Relaxed surfaces of Tm (Fm-3m)

Miller indices refer to the conventional cell with roughly a = 4.9 Å. A slab's termination, or an adsorbate's site, needn't be the most stable one. Unless it was free, the lattice is the bulk crystal's, which may come from another functional.

A (100) slab (Tm6), relaxed in r2SCAN:
6
Lattice="3.4908 0 0 0 3.4908 0 0 0 27.6418" pbc="T T F"
Tm 0 0 7.854
Tm 1.745 1.745 10.137
Tm 0 0 12.601
Tm 1.745 1.745 15.041
Tm 0 0 17.505
Tm 1.745 1.745 19.788

A (111) slab (Tm5), relaxed in r2SCAN:
5
Lattice="3.4908 0 0 -1.7454 3.0231 0 0 0 26.7008" pbc="T T F"
Tm 0 0 7.716
Tm 0 2.015 10.473
Tm 1.745 1.008 13.35
Tm 0 0 16.227
Tm 0 2.015 18.985

A (311) slab (Tm20), relaxed in r2SCAN:
20
Lattice="3.4908 0 0 0 11.5776 0 0 0 30.1847" pbc="T T F"
Tm 0 11.5 8.001
Tm 1.745 8.807 9.082
Tm 0 3.119 9.245
Tm 1.745 0.554 10.651
Tm 0 6.282 10.763
Tm 0 9.42 12.028
Tm 1.745 3.683 12.121
Tm 0 1.049 13.605
Tm 1.745 6.826 13.645
Tm 1.745 10.02 15.047
Tm 0 4.189 15.138
Tm 0 7.383 16.54
Tm 1.745 1.582 16.58
Tm 0 10.526 18.063
Tm 1.745 4.789 18.157
Tm 1.745 7.927 19.422
Tm 0 2.077 19.534
Tm 1.745 11.09 20.94
Tm 0 5.402 21.102
Tm 1.745 2.709 22.183

A (331) slab (Tm28), relaxed in r2SCAN:
28
Lattice="3.4908 0 0 0 15.2159 0 0 0 31.1558" pbc="T T F"
Tm 0 14.79 7.97
Tm 1.745 2.567 8.731
Tm 0 10.626 8.888
Tm 0 5.635 9.744
Tm 1.745 13.161 10.26
Tm 1.745 8.464 11.023
Tm 0 0.784 11.053
Tm 1.745 3.667 12.012
Tm 0 11.14 12.274
Tm 0 6.432 13.173
Tm 1.745 13.976 13.46
Tm 0 1.609 14.395
Tm 1.745 9.181 14.478
Tm 1.745 4.44 15.448
Tm 0 11.978 15.708
Tm 0 7.236 16.678
Tm 1.745 14.808 16.761
Tm 0 2.441 17.696
Tm 1.745 9.985 17.983
Tm 1.745 5.278 18.882
Tm 0 12.75 19.143
Tm 1.745 0.418 20.103
Tm 0 7.953 20.133
Tm 0 3.256 20.895
Tm 1.745 10.782 21.412
Tm 1.745 5.791 22.268
Tm 0 13.851 22.425
Tm 1.745 1.627 23.186
